Relaxed surfaces of HfNbC (Imma)

Miller indices refer to the conventional cell with roughly a = 6.4 Å, b = 6.4 Å, c = 9.0 Å. A slab's termination, or an adsorbate's site, needn't be the most stable one. Unless it was free, the lattice is the bulk crystal's, which may come from another functional.

A (001) slab (12 C, 12 Hf and 12 Nb atoms), relaxed in r2SCAN with the first 12 atoms held:
36
Lattice="6.5262 0 0 0 6.6889 0 0 0 25.6252" pbc="T T F"
Nb 1.632 1.854 11.719
Nb 4.895 1.854 11.673
C 0 3.344 11.696
C 3.263 3.344 11.696
Nb 1.632 4.835 11.719
Nb 4.895 4.835 11.673
Hf 3.326 0 13.613
Hf 6.463 0 13.613
C 4.895 1.672 13.783
C 4.895 5.017 13.783
Hf 3.326 3.344 13.952
Hf 6.463 3.344 13.952
C 3.264 0 7.406
C 6.525 0 7.406
Nb 1.632 1.435 7.563
Nb 1.632 5.254 7.563
Nb 4.895 1.441 7.716
Nb 4.895 5.248 7.716
Hf 0.062 3.344 9.466
Hf 3.201 3.344 9.466
C 1.632 1.67 9.617
C 1.632 5.019 9.617
Hf 0.031 0 9.785
Hf 3.233 0 9.785
C 0.014 0 15.837
C 3.249 0 15.837
Nb 1.632 1.519 15.8
Nb 1.632 5.169 15.8
Nb 4.895 1.495 15.896
Nb 4.895 5.194 15.896
Hf 0.1 3.344 17.711
Hf 3.163 3.344 17.711
Hf 0.119 0 18.003
Hf 3.144 0 18.003
C 1.632 1.684 18.069
C 1.632 5.005 18.069
